Relaxed point defects in Ca4Al6O13 (I-43m)

Each is one defect in a periodic cell, named by the atoms that it adds and removes. Nearby atoms may have rearranged, and its site needn't be the most stable one. Unless it was free, the lattice is the bulk crystal's, which may come from another functional.

O in place of one Al atom (Al23Ca16O53, charge +2, atomic moments summing to 0.8 μB), loosely relaxed in r2SCAN:
92
Lattice="-8.7948 -8.7948 0 -8.7948 0 -8.7948 0 -8.7948 -8.7948" pbc="T T T"
O -8.851 -8.865 -17.536
Ca -16.373 -16.297 -16.213
Ca -10.273 -10.146 -16.162
Ca -11.744 -14.557 -14.359
Ca -14.472 -11.88 -14.387
O -7.494 -7.682 -13.998
O -10.118 -10.089 -13.885
Al -11.001 -8.73 -13.253
Al -8.672 -6.59 -13.337
Al -6.56 -8.889 -13.153
O -13.14 -13.158 -13.077
Al -8.825 -11.016 -13.145
O -10.146 -7.296 -12.701
O -7.68 -9.97 -12.349
O -7.952 -5.656 -12.064
O -9.65 -12.064 -11.985
O -5.659 -8.098 -11.859
Ca -14.489 -14.583 -11.764
Ca -11.875 -11.632 -11.817
O -11.817 -9.263 -11.792
Al -8.886 -13.303 -11.025
Al -13.255 -8.638 -10.993
Al -8.781 -4.49 -11.041
Al -4.376 -8.847 -10.928
O -7.779 -12.112 -10.279
Ca -10.317 -7.497 -10.344
Ca -10.161 -16.361 -10.195
Ca -7.418 -9.848 -10.151
Ca -16.213 -10.231 -10.055
O -13.917 -9.989 -10.122
O -12.69 -7.227 -10.081
O -7.538 -3.691 -10.107
O -5.171 -10.152 -10.032
O -9.961 -5.294 -10.001
O -9.964 -14.096 -9.914
O -3.609 -7.648 -9.908
O -11.956 -11.996 -9.594
O -5.614 -5.672 -9.515
Al -4.381 -11.17 -8.897
Al -13.164 -10.954 -8.86
O -8.902 -8.663 -8.866
Al -11.004 -13.228 -8.781
Al -10.933 -4.475 -8.789
Al -6.566 -4.379 -8.827
Al -4.407 -6.649 -8.701
O -6.478 -13.226 -8.626
Al -13.202 -6.551 -8.57
O -5.671 -3.051 -8.121
O -5.585 -12.263 -7.947
O -11.958 -5.594 -7.867
O -3.201 -5.617 -7.921
O -9.951 -12.354 -7.655
O -7.233 -13.896 -7.554
O -12.403 -9.947 -7.647
O -5.274 -7.719 -7.599
O -9.979 -3.579 -7.622
O -3.846 -10.36 -7.462
Ca -10.154 -10.062 -7.461
O -14.078 -7.598 -7.512
Ca -7.537 -7.321 -7.483
O -7.465 -5.072 -7.501
Al -8.706 -13.044 -6.699
Al -4.501 -8.933 -6.611
Al -13.229 -8.837 -6.564
Al -8.76 -4.325 -6.599
O -0.422 -5.751 -6.01
O -3.139 -8.158 -5.823
Ca -5.735 -3.182 -5.846
O -7.954 -11.89 -5.662
Ca -2.846 -5.869 -5.692
O -12.003 -8.022 -5.619
O -9.504 -5.589 -5.65
O -8 -3.11 -5.599
O -5.61 -9.663 -5.48
O -5.55 -0.921 -5.532
O -10.065 -10.058 -5.167
O -7.627 -7.643 -5.239
Al -8.809 -11.002 -4.386
Al -11.007 -8.791 -4.398
Al -6.665 -8.814 -4.37
Al -8.768 -6.601 -4.425
O -4.322 -4.5 -4.44
O -10.09 -7.478 -3.678
O -7.642 -10.011 -3.529
O -0.8 -3.311 -3.267
O -5.68 -7.939 -3.217
O -7.97 -5.687 -3.138
Ca -3.033 -3.037 -3.147
O -3.097 -0.763 -3.089
Ca -5.683 -5.705 -3.036
O -3.196 -3.36 -0.869
O -5.734 -5.438 -0.551

O in place of one Al atom (Al23Ca16O53, charge -2, atomic moments summing to 0.9 μB), loosely relaxed in r2SCAN:
92
Lattice="-8.7948 -8.7948 0 -8.7948 0 -8.7948 0 -8.7948 -8.7948" pbc="T T T"
Ca -16.244 -16.009 -16.233
Ca -10.141 -10.044 -16.194
Ca -14.72 -12.086 -14.884
Ca -11.778 -14.597 -14.332
O -10.003 -10.043 -13.936
O -7.639 -7.581 -13.95
O -13.213 -13.215 -13.175
Al -10.984 -8.797 -13.205
Al -8.849 -6.55 -13.224
Al -8.793 -11.027 -13.1
Al -6.671 -8.788 -13.118
O -10.11 -7.487 -12.456
O -7.678 -9.945 -12.276
O -9.735 -12.122 -12.079
O -5.58 -7.914 -12.03
Ca -14.639 -14.472 -11.879
Ca -11.946 -11.782 -11.868
O -11.929 -9.519 -11.929
O -8.118 -5.609 -11.935
Al -8.767 -13.265 -11.126
Al -4.337 -8.699 -11.069
Al -13.156 -8.717 -10.971
Al -8.868 -4.357 -10.959
O -7.256 -12.496 -10.871
Ca -9.985 -16.172 -10.317
O -5.017 -10.034 -10.227
Ca -10.023 -7.475 -10.204
O -3.513 -7.513 -10.056
O -7.544 -3.626 -10.064
Ca -16.19 -10.121 -10.022
O -13.911 -10.017 -10.048
O -9.874 -13.951 -9.93
Ca -7.239 -10.528 -9.923
O -12.288 -7.624 -9.885
O -10.039 -5.186 -9.942
O -11.913 -11.978 -9.569
O -5.585 -5.64 -9.589
O -8.805 -17.534 -8.798
Al -10.902 -13.176 -8.755
Al -13.164 -11.015 -8.812
Al -4.486 -10.932 -8.819
O -8.793 -8.806 -8.779
Al -4.326 -6.593 -8.795
Al -6.577 -4.411 -8.832
Al -11.011 -4.397 -8.706
Al -13.03 -6.713 -8.602
O -6 -11.314 -8.117
O -5.662 -3.136 -8.069
O -3.153 -5.567 -7.968
O -11.92 -5.63 -7.826
O -9.871 -12.366 -7.587
O -3.568 -10.023 -7.615
O -14.025 -7.691 -7.583
O -5.129 -7.591 -7.578
O -7.515 -5.169 -7.572
O -9.953 -3.529 -7.6
O -12.446 -10.136 -7.487
Ca -7.402 -7.479 -7.497
Ca -10.13 -10.126 -7.434
O -7.255 -13.895 -6.954
Al -13.285 -8.896 -6.573
Al -4.414 -8.877 -6.589
Al -8.753 -4.359 -6.621
Al -8.718 -13.118 -6.471
O -9.53 -5.653 -5.757
Ca -5.739 -3.062 -5.779
O -3.139 -8.069 -5.682
O -12.024 -8.044 -5.742
Ca -3.102 -5.797 -5.675
O -0.872 -5.545 -5.606
O -7.981 -3.189 -5.561
O -5.573 -9.634 -5.509
O -5.688 -0.831 -5.536
O -8.075 -11.863 -5.43
O -7.578 -7.654 -5.254
O -10.011 -9.965 -5.194
Al -11.065 -8.786 -4.504
Al -8.844 -6.691 -4.536
O -4.441 -4.366 -4.389
Al -8.843 -10.874 -4.253
Al -6.557 -8.771 -4.335
O -10.25 -7.433 -3.808
O -7.668 -9.835 -3.446
O -3.151 -0.752 -3.241
O -5.575 -7.893 -3.143
O -8.209 -5.922 -3.148
O -0.877 -3.055 -3.03
Ca -6.002 -5.445 -2.923
Ca -3.203 -2.985 -2.936
O -6.643 -6.209 -0.722
O -5.39 -5.627 -0.693
O -3.326 -3.299 -0.689

O in place of one Al atom (Al23Ca16O53, charge -4, atomic moments summing to 0.9 μB), loosely relaxed in r2SCAN:
92
Lattice="-8.7948 -8.7948 0 -8.7948 0 -8.7948 0 -8.7948 -8.7948" pbc="T T T"
Ca -16.031 -16.166 -16.52
Ca -10.001 -10.18 -16.259
Ca -11.929 -14.727 -14.582
Ca -14.605 -11.837 -14.614
O -10.023 -9.967 -14.023
O -7.597 -7.456 -13.991
O -13.224 -13.263 -13.228
Al -8.789 -10.907 -13.222
Al -11.086 -8.829 -13.21
Al -6.636 -8.707 -13.182
Al -8.941 -6.578 -13.224
O -7.618 -9.911 -12.384
O -10.085 -7.63 -12.407
O -9.671 -11.941 -12.156
O -5.504 -7.918 -12.07
Ca -14.662 -14.509 -11.894
Ca -11.858 -11.898 -11.85
O -12.034 -9.61 -11.931
O -8.13 -5.692 -11.908
Al -8.793 -13.138 -11.221
Al -4.273 -8.785 -11.139
Al -13.251 -8.824 -10.901
Al -8.857 -4.427 -10.941
O -7.372 -12.443 -10.566
O -4.95 -10.249 -10.475
Ca -16.281 -10.157 -10.357
O -10.173 -13.761 -10.327
Ca -10.116 -7.481 -10.177
O -3.577 -7.603 -10.025
O -10.09 -5.192 -9.978
O -7.586 -3.659 -9.988
Ca -7.189 -10.381 -9.897
O -14.073 -10.03 -9.894
Ca -9.965 -15.967 -9.799
O -12.336 -7.765 -9.818
O -12.042 -11.903 -9.596
O -5.628 -5.643 -9.621
Al -10.933 -13.086 -8.907
O -17.479 -8.92 -8.882
Al -4.426 -10.752 -8.842
O -8.872 -8.8 -8.813
Al -4.326 -6.54 -8.837
Al -6.627 -4.473 -8.754
Al -13.27 -11.038 -8.714
Al -11.055 -4.393 -8.745
Al -13.202 -6.76 -8.638
O -3.039 -5.578 -8.156
O -5.833 -9.414 -8.138
O -5.699 -11.676 -8.044
O -12.03 -5.618 -8.002
O -8.761 -14.673 -7.924
O -5.633 -3.296 -7.917
O -3.351 -9.842 -7.756
O -10.04 -12.255 -7.653
O -7.613 -5.286 -7.558
Ca -7.287 -7.652 -7.536
O -10.037 -3.676 -7.516
O -12.491 -10.127 -7.446
Ca -10.214 -10.04 -7.446
O -4.999 -7.175 -7.346
O -13.73 -7.457 -7.102
Al -4.449 -8.815 -6.794
Al -9.084 -13.448 -6.745
Al -8.823 -4.491 -6.55
Al -13.076 -8.881 -6.378
Ca -3.37 -5.87 -5.833
O -8.013 -12.401 -5.727
O -11.623 -8.194 -5.659
O -3.222 -8.069 -5.654
O -8.046 -3.17 -5.65
O -9.613 -5.762 -5.616
Ca -5.791 -3.066 -5.626
O -5.389 -9.652 -5.543
O -5.591 -0.817 -5.483
O -1.128 -5.522 -5.434
O -7.566 -7.79 -5.262
O -9.808 -10.171 -5.237
Al -8.695 -11.298 -4.517
Al -10.688 -8.929 -4.373
Al -6.493 -8.92 -4.424
Al -8.728 -6.752 -4.439
O -4.476 -4.362 -4.294
O -7.348 -10.376 -3.842
O -9.784 -7.757 -3.464
O -8.037 -5.666 -3.305
O -3.035 -0.795 -3.28
O -5.749 -8.122 -3.058
O -0.77 -3.172 -3.136
Ca -3.167 -2.997 -2.932
Ca -5.982 -5.356 -2.485
O -3.23 -3.175 -0.695
O -5.909 -6.359 -0.543

Ca in place of one O atom (Al24Ca17O51, charge +2), relaxed in r2SCAN:
92
Lattice="-8.7948 -8.7948 0 -8.7948 0 -8.7948 0 -8.7948 -8.7948" pbc="T T T"
Ca -10.505 -10.072 -16.296
Ca -16.303 -16.049 -16.076
Ca -14.498 -11.751 -14.565
Ca -11.884 -14.531 -14.482
O -9.898 -9.982 -14.065
O -13.198 -13.138 -13.157
Al -8.776 -11.009 -13.156
Al -10.962 -8.809 -13.219
Al -6.779 -8.63 -13.154
Al -8.641 -6.711 -13.136
O -7.569 -10.009 -12.384
O -10.061 -7.51 -12.45
O -9.637 -11.988 -12.008
O -11.95 -9.576 -11.977
O -5.589 -8.004 -12.025
O -8.009 -5.629 -11.892
Ca -14.522 -14.525 -11.84
Ca -11.89 -11.851 -11.717
Al -8.856 -13.17 -10.97
Al -4.394 -8.827 -11.04
Al -8.781 -4.339 -10.993
Al -13.157 -8.793 -10.95
Ca -16.195 -10.074 -10.367
Ca -10.153 -16.149 -10.167
Ca -10.123 -7.346 -10.161
O -7.598 -12.352 -10.085
Ca -7.454 -10.104 -10.114
O -5.19 -10.049 -10.076
O -10.111 -13.913 -9.994
O -13.964 -10.036 -9.978
O -3.602 -7.619 -10.012
O -10.057 -5.051 -10.023
O -7.575 -3.533 -9.975
O -12.372 -7.581 -9.948
O -5.534 -5.526 -9.586
O -11.972 -11.914 -9.4
Al -6.572 -13.137 -8.906
Al -4.463 -10.951 -8.779
O -8.871 -8.79 -8.792
Al -4.402 -6.613 -8.788
Al -13.139 -6.481 -8.804
Al -6.617 -4.422 -8.788
Al -11.035 -13.213 -8.686
Al -13.259 -10.986 -8.7
Al -10.894 -4.285 -8.691
O -8.621 -0.188 -8.564
O -5.684 -11.927 -8.035
O -11.905 -5.524 -7.966
O -3.159 -5.704 -7.941
O -5.792 -3.087 -7.906
O -7.57 -13.929 -7.725
O -5.275 -7.54 -7.593
O -14.022 -7.399 -7.575
O -7.597 -5.229 -7.584
Ca -10.279 -10.184 -7.522
O -3.84 -10.012 -7.466
O -9.825 -3.474 -7.513
O -10.099 -12.481 -7.402
O -12.606 -10.069 -7.36
Ca -7.523 -7.5 -7.378
Ca -7.54 -1.717 -7.266
Al -8.717 -13.216 -6.62
Al -13.34 -8.673 -6.588
Al -4.503 -8.704 -6.552
Al -8.737 -4.444 -6.515
O -0.473 -5.867 -5.767
O -6.029 -0.598 -5.842
O -3.144 -8.036 -5.67
Ca -2.802 -5.791 -5.669
O -7.968 -11.994 -5.634
O -5.704 -9.494 -5.587
O -12.108 -7.996 -5.566
O -9.612 -5.589 -5.553
O -7.849 -3.202 -5.558
Ca -5.396 -2.972 -5.545
O -10.039 -9.986 -5.286
O -7.546 -7.44 -5.108
Al -8.832 -10.984 -4.494
Al -11.052 -8.833 -4.435
Al -6.64 -8.726 -4.36
Al -8.857 -6.594 -4.331
O -4.264 -4.433 -4.342
O -7.659 -9.966 -3.697
O -10.1 -7.6 -3.608
O -0.767 -3.151 -3.222
O -3.221 -0.891 -3.239
O -5.683 -8.055 -3.051
Ca -5.798 -5.781 -3.103
O -8.103 -5.703 -3.028
Ca -2.983 -3.134 -2.844
O -5.48 -5.472 -0.894
O -3.015 -2.95 -0.575

Ca in place of one O atom (Al24Ca17O51, charge +4), loosely relaxed in r2SCAN:
92
Lattice="-8.7948 -8.7948 0 -8.7948 0 -8.7948 0 -8.7948 -8.7948" pbc="T T T"
Ca -10.137 -10.257 -16.194
Ca -16.383 -16.438 -15.729
Ca -11.839 -14.343 -14.561
O -9.055 -6.099 -14.476
Ca -14.511 -11.736 -14.376
O -9.646 -9.805 -13.98
Al -8.542 -10.994 -13.233
O -13.145 -13.114 -13.063
Al -10.853 -8.792 -13.143
Al -5.869 -9.189 -12.925
Al -8.898 -6.475 -12.824
O -7.032 -10.397 -12.497
O -9.868 -7.681 -12.159
O -11.943 -9.624 -12.052
O -9.405 -11.855 -11.962
O -7.921 -5.523 -11.847
Ca -14.446 -14.454 -11.711
Ca -11.723 -11.855 -11.673
O -5.939 -7.941 -11.73
Al -13.156 -8.88 -11.021
Al -8.783 -13.144 -10.945
Al -8.864 -4.358 -10.9
Al -4.635 -8.746 -10.809
Ca -16.163 -10.281 -10.155
Ca -7.546 -10.14 -10.16
Ca -10.329 -16.129 -10.072
O -10.111 -13.874 -10.071
O -13.898 -10.169 -10.09
O -12.387 -7.61 -10.096
O -3.702 -7.585 -9.988
O -10.098 -5.189 -10.002
O -7.599 -12.38 -9.911
Ca -10.156 -7.459 -9.852
O -7.702 -3.61 -9.859
O -5.265 -10.011 -9.824
O -5.652 -5.626 -9.496
O -11.766 -11.809 -9.313
Al -13.167 -6.519 -8.98
Al -6.481 -13.14 -8.805
Al -11.022 -4.37 -8.758
Al -10.978 -13.239 -8.706
Al -13.222 -11.031 -8.732
Al -4.469 -6.627 -8.706
Al -6.699 -4.477 -8.699
Al -4.371 -10.949 -8.63
O -8.879 -8.95 -8.638
O -3.122 -5.751 -8.059
O -12.01 -5.64 -8.053
O -14.225 -7.535 -7.973
O -5.677 -3.224 -8.014
O -5.518 -12.042 -7.862
O -7.485 -14.177 -7.751
O -7.686 -5.351 -7.544
Ca -10.311 -10.385 -7.431
O -12.639 -10.031 -7.41
O -3.581 -9.988 -7.382
O -5.182 -7.557 -7.424
O -10.121 -3.715 -7.4
O -10.095 -12.763 -7.265
Ca -7.46 -7.607 -7.294
Al -13.37 -8.571 -6.809
Al -8.601 -13.394 -6.61
Al -8.816 -4.503 -6.51
Al -4.333 -8.715 -6.418
Ca -2.84 -5.617 -5.854
Ca -5.676 -2.898 -5.824
O -5.987 -0.252 -5.833
O -12.182 -7.847 -5.73
O -7.919 -3.242 -5.692
O -8.033 -12.062 -5.622
O -3.048 -7.894 -5.504
O -5.583 -9.473 -5.438
O -9.613 -5.606 -5.398
O -10.303 -10.122 -5.094
O -7.62 -7.549 -4.992
Al -11.314 -8.786 -4.512
O -4.34 -4.36 -4.544
Al -8.934 -11.073 -4.434
Al -6.694 -8.837 -4.265
Al -8.957 -6.707 -4.229
O -7.688 -10.121 -3.618
O -10.28 -7.701 -3.556
O -3.99 -0.742 -3.567
Ca -5.745 -5.733 -3.465
O -0.908 -3.301 -3.225
Ca -3.16 -3.029 -3.03
O -5.845 -8.073 -2.88
O -8.101 -5.855 -2.871
Ca -7.122 -7.112 -1.092
O -5.529 -5.472 -1.055
O -3.083 -3.009 -0.7
O -8.579 -8.563 -0.068

Ca in place of one O atom (Al24Ca17O51, charge +3, atomic moments summing to 0.4 μB), loosely relaxed in r2SCAN:
92
Lattice="-8.7948 -8.7948 0 -8.7948 0 -8.7948 0 -8.7948 -8.7948" pbc="T T T"
Ca -10.228 -10.216 -16.258
Ca -16.386 -16.373 -15.782
Ca -11.771 -14.456 -14.459
Ca -14.447 -11.779 -14.47
O -9.907 -9.921 -14.014
Al -8.771 -11.007 -13.182
Al -11.002 -8.798 -13.175
O -13.146 -13.152 -13.084
Al -6.694 -8.758 -12.992
Al -8.775 -6.704 -13.002
O -7.592 -10.038 -12.296
O -10.044 -7.608 -12.294
O -9.589 -12.009 -12.001
O -12.004 -9.617 -11.989
O -5.674 -7.962 -11.878
O -7.976 -5.687 -11.891
Ca -14.491 -14.472 -11.742
Ca -11.83 -11.865 -11.649
Al -4.44 -8.852 -10.984
Al -8.848 -4.45 -10.991
Al -8.851 -13.17 -10.925
Al -13.159 -8.845 -10.93
Ca -10.324 -16.183 -10.142
Ca -16.222 -10.358 -10.132
O -10.148 -13.916 -10.017
O -7.624 -12.38 -9.967
O -13.965 -10.083 -9.987
Ca -7.457 -10.135 -10
O -5.179 -10.096 -10.003
O -3.684 -7.662 -9.965
O -12.365 -7.624 -9.961
Ca -10.12 -7.459 -10
O -10.088 -5.181 -10.001
O -7.623 -3.723 -9.993
O -5.604 -5.626 -9.529
O -11.855 -11.823 -9.291
Al -6.51 -13.149 -8.858
Al -13.132 -6.502 -8.858
Al -11.04 -13.251 -8.675
Al -13.282 -11.012 -8.677
Al -4.368 -10.955 -8.707
O -8.892 -8.897 -8.654
Al -4.471 -6.683 -8.733
Al -6.665 -4.493 -8.736
Al -10.939 -4.363 -8.704
O -5.579 -11.992 -7.966
O -3.188 -5.751 -7.993
O -11.979 -5.571 -7.958
O -5.763 -3.188 -8
O -7.508 -14.159 -7.791
O -14.163 -7.495 -7.802
Ca -10.351 -10.334 -7.471
O -5.29 -7.631 -7.519
O -7.623 -5.305 -7.526
O -3.659 -10.007 -7.41
O -9.969 -3.643 -7.428
O -10.094 -12.69 -7.304
O -12.718 -10.095 -7.287
Ca -7.538 -7.551 -7.263
Al -8.625 -13.378 -6.64
Al -13.391 -8.61 -6.644
Al -4.428 -8.734 -6.476
Al -8.713 -4.427 -6.48
O -0.363 -6.063 -5.77
Ca -2.805 -5.636 -5.786
Ca -5.609 -2.788 -5.792
O -6.075 -0.335 -5.772
O -7.945 -12.107 -5.636
O -12.11 -7.944 -5.649
O -5.616 -9.525 -5.46
O -3.193 -7.9 -5.533
O -9.517 -5.598 -5.451
O -7.867 -3.203 -5.531
O -10.037 -10.034 -5.239
O -7.463 -7.456 -4.959
Al -8.823 -11.075 -4.472
Al -11.09 -8.825 -4.48
O -4.318 -4.322 -4.512
Al -6.635 -8.825 -4.248
Al -8.836 -6.639 -4.245
O -7.637 -10.094 -3.588
O -10.125 -7.626 -3.603
Ca -5.734 -5.706 -3.495
O -0.825 -3.299 -3.273
O -3.32 -0.837 -3.294
O -5.779 -8.032 -2.884
Ca -3.064 -3.068 -2.941
O -8.061 -5.825 -2.839
Ca -7.086 -7.158 -1.136
O -5.503 -5.507 -1.012
O -2.999 -3.003 -0.627
O -8.573 -8.575 -0.1

Ca in place of one Al atom (Al23Ca17O52, charge -1), loosely relaxed in r2SCAN:
92
Lattice="-8.7948 -8.7948 0 -8.7948 0 -8.7948 0 -8.7948 -8.7948" pbc="T T T"
Ca -10.078 -10.249 -16.372
Ca -16.212 -16.448 -16.129
Ca -11.825 -14.451 -14.644
Ca -14.567 -11.729 -14.329
O -9.97 -9.884 -14.134
O -7.589 -7.468 -13.853
Al -8.861 -10.997 -13.351
Al -10.992 -8.793 -13.193
Al -6.675 -8.792 -13.193
O -13.217 -13.262 -13.15
Al -8.863 -6.59 -13.035
O -7.586 -10.119 -12.533
O -9.749 -12.031 -12.269
O -9.973 -7.702 -12.251
O -12.013 -9.735 -12.102
Ca -14.563 -14.672 -11.899
O -5.747 -8.158 -11.858
O -8.019 -5.611 -11.841
Ca -11.909 -11.974 -11.737
Al -8.903 -13.033 -11.096
Al -13.122 -8.951 -10.989
Al -4.403 -8.89 -10.996
Al -8.792 -4.299 -10.982
Ca -16.216 -10.087 -10.281
Ca -7.414 -9.933 -10.257
O -10.151 -13.867 -10.178
Ca -10.155 -16.138 -10.052
O -7.935 -12.024 -10.092
O -3.645 -7.57 -10.136
O -10.104 -5.061 -10.124
O -13.967 -10.143 -10.008
O -12.232 -7.872 -9.953
Ca -10.075 -7.334 -10.014
O -5.152 -10.076 -9.942
O -7.61 -3.526 -9.94
O -5.577 -5.539 -9.664
O -11.883 -11.864 -9.462
Al -13.078 -6.696 -8.954
O -17.558 -8.841 -8.863
Al -4.395 -6.582 -8.893
Al -10.969 -13.192 -8.796
Ca -6.594 -13.193 -8.797
Al -11.016 -4.396 -8.795
Al -6.596 -4.397 -8.797
Al -13.193 -11.005 -8.698
O -8.766 -8.75 -8.728
Al -4.288 -10.891 -8.638
O -11.83 -5.78 -8.118
O -3.083 -5.728 -8.128
O -5.583 -3.251 -7.927
O -13.947 -7.507 -7.651
O -7.614 -5.267 -7.655
O -5.258 -11.893 -7.629
O -3.441 -9.718 -7.637
O -5.171 -7.44 -7.581
O -7.94 -14.357 -7.504
Ca -10.157 -10.243 -7.536
O -12.442 -10.018 -7.457
O -10.108 -3.728 -7.463
O -10.155 -12.514 -7.412
Ca -7.423 -7.502 -7.313
Al -13.198 -8.695 -6.598
Al -4.327 -8.636 -6.601
Al -8.793 -4.493 -6.611
Al -8.906 -13.349 -6.496
Ca -3.112 -5.613 -5.854
O -8.018 -3.182 -5.751
O -8.035 -12.049 -5.682
O -5.601 -9.453 -5.723
Ca -5.767 -2.908 -5.692
O -5.746 -0.629 -5.733
O -9.542 -5.733 -5.621
O -12.016 -7.926 -5.547
O -3.217 -7.852 -5.49
O -9.963 -9.939 -5.266
O -0.956 -5.556 -5.322
O -7.444 -7.46 -5.032
Al -8.785 -10.994 -4.496
Al -10.991 -8.794 -4.399
Al -6.514 -8.794 -4.398
O -4.429 -4.326 -4.445
Al -8.787 -6.596 -4.301
O -7.441 -10.13 -3.764
O -9.969 -7.644 -3.53
Ca -5.771 -5.858 -3.258
O -3.225 -0.868 -3.255
O -0.748 -3.056 -3.173
O -5.602 -8.134 -3.072
O -8.036 -5.542 -3.115
Ca -3.033 -3.141 -2.949
O -5.247 -5.688 -1.169
O -3.039 -3.014 -0.677

Al in place of one O atom (Al25Ca16O51, charge +1), loosely relaxed in r2SCAN:
92
Lattice="-8.7948 -8.7948 0 -8.7948 0 -8.7948 0 -8.7948 -8.7948" pbc="T T T"
Ca -16.073 -16.073 -16.072
Ca -10.088 -10.088 -16.122
Ca -11.916 -14.583 -14.584
Ca -14.582 -11.916 -14.583
O -10.017 -10.019 -13.912
O -7.447 -7.448 -13.836
O -13.212 -13.213 -13.213
Al -6.553 -8.803 -13.175
Al -8.802 -6.554 -13.175
Al -8.786 -10.979 -13.148
Al -10.977 -8.787 -13.148
O -7.54 -10.006 -12.387
O -10.005 -7.541 -12.386
O -5.488 -8.059 -12
O -8.058 -5.488 -12.001
Ca -14.582 -14.583 -11.916
O -9.571 -11.902 -11.898
O -11.904 -9.571 -11.902
Ca -11.836 -11.835 -11.838
Al -8.785 -13.151 -10.974
Al -13.15 -8.786 -10.974
Al -4.338 -8.811 -10.957
Al -8.809 -4.339 -10.957
Ca -10.09 -16.125 -10.087
Ca -16.125 -10.089 -10.086
Ca -7.446 -10.135 -10.136
O -5.154 -10.052 -10.052
Ca -10.133 -7.447 -10.135
O -10.01 -13.918 -10.009
O -7.539 -12.386 -10.005
O -13.916 -10.014 -10.012
O -3.567 -7.576 -10.019
O -12.385 -7.54 -10.004
O -10.048 -5.155 -10.049
O -7.575 -3.566 -10.021
O -11.905 -11.906 -9.573
O -5.673 -5.673 -9.62
Al -10.977 -13.15 -8.785
Al -6.551 -13.174 -8.803
Al -13.15 -10.979 -8.786
Al -4.336 -10.955 -8.81
O -8.767 -8.768 -8.767
Al -13.173 -6.552 -8.802
Al -4.401 -6.592 -8.826
Al -6.593 -4.401 -8.828
Al -10.954 -4.337 -8.809
O -5.485 -12 -8.059
O -3.189 -5.589 -8.064
O -12 -5.484 -8.059
O -5.591 -3.189 -8.065
O -3.566 -10.018 -7.575
O -5.142 -7.558 -7.557
O -7.564 -5.145 -7.564
O -10.019 -3.565 -7.574
O -10.007 -12.386 -7.54
O -12.386 -10.008 -7.54
O -7.446 -13.836 -7.449
Ca -10.134 -10.135 -7.447
O -13.834 -7.445 -7.446
Ca -7.411 -7.412 -7.41
Al -8.802 -13.174 -6.555
Al -13.174 -8.802 -6.554
Al -4.4 -8.826 -6.59
Al -8.827 -4.402 -6.592
Ca -3.088 -5.861 -5.861
Ca -5.861 -3.087 -5.861
O -5.671 -9.621 -5.67
O -9.621 -5.675 -5.674
O -3.188 -8.064 -5.586
O -0.82 -5.625 -5.625
O -8.065 -3.191 -5.587
O -5.624 -0.82 -5.625
O -8.058 -12 -5.489
O -12 -8.059 -5.489
O -10.045 -10.046 -5.155
O -7.563 -7.565 -5.141
O -4.536 -4.536 -4.535
Al -6.591 -8.828 -4.398
Al -8.828 -6.593 -4.4
Al -8.808 -10.956 -4.339
Al -10.956 -8.809 -4.339
O -7.573 -10.022 -3.564
O -10.023 -7.573 -3.565
Ca -3.303 -3.302 -3.303
O -5.591 -8.065 -3.185
O -8.066 -5.59 -3.188
Ca -5.862 -5.861 -3.09
O -0.953 -2.973 -2.974
O -2.973 -0.954 -2.975
Al -1.695 -1.697 -1.702
O -2.969 -2.97 -0.953
O -5.622 -5.623 -0.822

Al in place of one O atom (Al25Ca16O51, charge +3), loosely relaxed in r2SCAN:
92
Lattice="-8.7948 -8.7948 0 -8.7948 0 -8.7948 0 -8.7948 -8.7948" pbc="T T T"
Ca -15.995 -15.994 -15.997
Ca -10.256 -10.256 -16.003
Ca -11.894 -14.577 -14.577
Ca -14.575 -11.894 -14.576
O -9.967 -9.966 -13.894
O -7.491 -7.495 -13.86
O -13.216 -13.218 -13.215
Al -6.559 -8.82 -13.175
Al -8.817 -6.563 -13.177
Al -8.768 -10.98 -13.138
Al -10.98 -8.767 -13.139
O -7.52 -10.024 -12.374
O -10.024 -7.519 -12.375
O -5.477 -8.066 -12.031
O -8.065 -5.477 -12.034
Ca -14.576 -14.576 -11.891
O -9.577 -11.93 -11.928
O -11.932 -9.576 -11.932
Ca -11.84 -11.837 -11.839
Al -8.766 -13.139 -10.979
Al -13.139 -8.766 -10.98
Al -4.355 -8.811 -10.959
Al -8.81 -4.358 -10.959
Ca -10.256 -16.004 -10.254
Ca -16.005 -10.254 -10.252
Ca -7.447 -10.127 -10.127
O -5.138 -10.094 -10.095
Ca -10.126 -7.449 -10.128
O -10.088 -5.142 -10.089
O -9.962 -13.895 -9.963
O -7.517 -12.374 -10.025
O -13.893 -9.967 -9.968
O -3.615 -7.565 -10.019
O -12.374 -7.519 -10.024
O -7.565 -3.613 -10.021
O -11.933 -11.934 -9.577
O -5.654 -5.653 -9.609
Al -6.559 -13.175 -8.818
Al -10.979 -13.139 -8.767
Al -13.138 -10.979 -8.768
Al -4.354 -10.96 -8.813
O -8.768 -8.768 -8.768
Al -13.175 -6.561 -8.817
Al -4.411 -6.581 -8.802
Al -10.959 -4.357 -8.811
Al -6.582 -4.41 -8.804
O -5.476 -12.031 -8.065
O -3.147 -5.626 -8.065
O -12.032 -5.476 -8.064
O -5.628 -3.145 -8.068
O -3.614 -10.019 -7.568
O -10.02 -3.613 -7.566
O -7.489 -13.856 -7.491
O -10.025 -12.373 -7.518
O -12.372 -10.024 -7.52
O -13.855 -7.488 -7.486
O -5.154 -7.545 -7.545
O -7.548 -5.154 -7.549
Ca -10.124 -10.126 -7.446
Ca -7.419 -7.419 -7.419
Al -8.818 -13.176 -6.561
Al -13.174 -8.819 -6.559
Al -4.411 -8.804 -6.581
Al -8.804 -4.412 -6.582
Ca -5.851 -3.089 -5.852
Ca -3.088 -5.849 -5.848
O -5.652 -9.612 -5.652
O -9.611 -5.657 -5.657
O -0.799 -5.69 -5.69
O -5.684 -0.803 -5.685
O -3.148 -8.065 -5.626
O -8.068 -3.148 -5.626
O -8.065 -12.033 -5.475
O -12.031 -8.065 -5.475
O -7.55 -7.552 -5.156
O -10.092 -10.092 -5.137
O -4.51 -4.507 -4.507
Al -8.81 -10.959 -4.356
Al -10.958 -8.81 -4.355
Al -6.583 -8.805 -4.411
Al -8.803 -6.582 -4.412
O -7.566 -10.02 -3.611
O -10.02 -7.564 -3.613
Ca -3.28 -3.271 -3.274
O -5.628 -8.067 -3.147
Ca -5.849 -5.851 -3.086
O -8.066 -5.625 -3.149
O -0.891 -2.883 -2.881
O -2.88 -0.89 -2.881
Al -1.656 -1.658 -1.658
O -2.883 -2.886 -0.893
O -5.688 -5.689 -0.799
